Relaxed point defects in Y6WMo5O18 (P21)

Each is one defect in a periodic cell, named by the atoms that it adds and removes. Nearby atoms may have rearranged, and its site needn't be the most stable one. Unless it was free, the lattice is the bulk crystal's, which may come from another functional.

One Mo vacancy (Mo19O72W4Y24), relaxed in r2SCAN+U:
119
Lattice="0.0155 5.8082 -7.843 0.0155 -5.8082 -7.843 -16.267 0 -15.6853" pbc="T T T"
O -14.123 0.357 -27.195
O -15.876 -1.643 -26.06
W -14.862 0.054 -25.418
O -13.283 -1.216 -24.779
O -13.894 1.655 -24.662
O -15.634 -0.355 -23.557
Y -14.775 -2.553 -23.462
O -10.162 -0.417 -23.535
Y -12.229 0.352 -23.467
Y -14.782 3.516 -23.129
O -13.879 -3.902 -21.999
O -13.116 -1.024 -21.922
O -13.074 4.659 -21.888
O -13.982 1.85 -21.816
Mo -14.923 -0.001 -21.565
Mo -9.416 -0.03 -21.572
Mo -12.148 -2.877 -21.518
Mo -12.137 2.855 -21.5
O -15.917 -1.877 -21.319
O -11.145 1.042 -21.08
O -15.956 3.926 -21.103
O -10.387 -1.816 -21.018
Y -14.985 -3.478 -19.947
Y -14.972 2.573 -19.675
Y -12.146 5.399 -19.708
O -12.964 -2.559 -19.556
Y -12.061 -0.428 -19.649
Y -6.65 -0.399 -19.564
O -14.193 0.338 -19.574
O -8.727 0.356 -19.596
Y -9.614 -3.305 -19.508
Y -9.576 2.485 -19.55
O -12.885 3.245 -19.53
O -15.905 -1.667 -18.468
O -10.607 -1.777 -18.157
O -11.187 1.135 -18.246
O -11.265 -4.733 -18.14
O -5.787 1.061 -18.074
O -10.51 3.989 -18.135
W -14.935 -0.046 -17.701
Mo -12.295 -2.94 -17.563
Mo -6.768 -2.912 -17.639
Mo -9.534 -0.012 -17.63
Mo -4.017 -0.001 -17.621
Mo -12.204 2.857 -17.585
Mo -6.758 2.896 -17.643
O -8.547 -3.975 -17.2
O -8.512 1.807 -17.183
O -7.797 -1.132 -17.125
O -13.94 1.65 -17.075
O -13.345 -1.191 -16.921
O -15.712 -0.349 -15.939
Y -3.927 -2.519 -15.772
O -6.003 -3.295 -15.687
O -10.296 -0.382 -15.68
O -4.76 -0.378 -15.66
Y -6.868 0.379 -15.714
O -6.028 2.52 -15.674
Y -9.385 3.249 -15.679
O -11.465 -3.317 -15.638
Y -9.397 -2.508 -15.647
Y -1.406 0.399 -15.632
O -11.465 2.496 -15.631
Y -12.465 0.368 -15.451
O -8.411 -4.073 -14.326
O -7.759 -1.122 -14.271
O -8.432 1.73 -14.322
O -7.746 4.655 -14.315
O -2.314 -1.09 -14.226
O -3.125 1.899 -14.165
Mo -6.756 -2.905 -13.73
Mo -9.481 -0.012 -13.745
Mo -4.044 0.006 -13.688
Mo -6.771 2.889 -13.71
O -0.512 1.233 -13.367
O -10.386 -1.876 -13.246
O -11.192 1.112 -13.205
O -5.761 -4.678 -13.137
O -5.072 -1.749 -13.139
O -5.747 1.119 -13.14
O -5.118 4.059 -13.093
Y -1.054 -0.396 -11.971
Y -4.16 -3.276 -11.774
O -7.494 -2.543 -11.766
O -2.075 -2.507 -11.8
O -8.764 0.378 -11.778
O -3.226 0.368 -11.757
Y -4.173 2.481 -11.761
O -7.534 3.279 -11.753
O -2.068 3.284 -11.844
Y -6.689 -0.391 -11.729
O -0.198 1.185 -10.51
O -5.736 1.116 -10.314
O -4.989 -1.846 -10.242
O -4.992 3.96 -10.221
Mo -1.318 -2.857 -9.851
Mo -1.236 2.926 -9.879
Mo -9.524 -0.016 -9.824
Mo -4 -0.004 -9.813
O -7.73 -1.066 -9.388
O -2.981 -4.036 -9.271
O -2.939 1.777 -9.296
O -2.264 4.725 -9.331
O -2.341 -1.138 -9.202
O -0.648 -3.222 -7.871
Y -3.975 -2.502 -7.927
Y -6.899 0.385 -7.882
O -0.572 2.558 -7.888
O -4.807 -0.376 -7.847
Y -1.478 0.439 -7.799
O -2.4 -1.169 -6.388
O -3.144 1.774 -6.443
W -1.4 -2.873 -5.946
Mo -4.114 -0.007 -5.873
W -1.397 2.866 -5.927
O -0.508 0.965 -5.564
Y -1.297 -0.355 -3.934
O -3.368 0.393 -3.911
O -0.247 1.222 -2.666
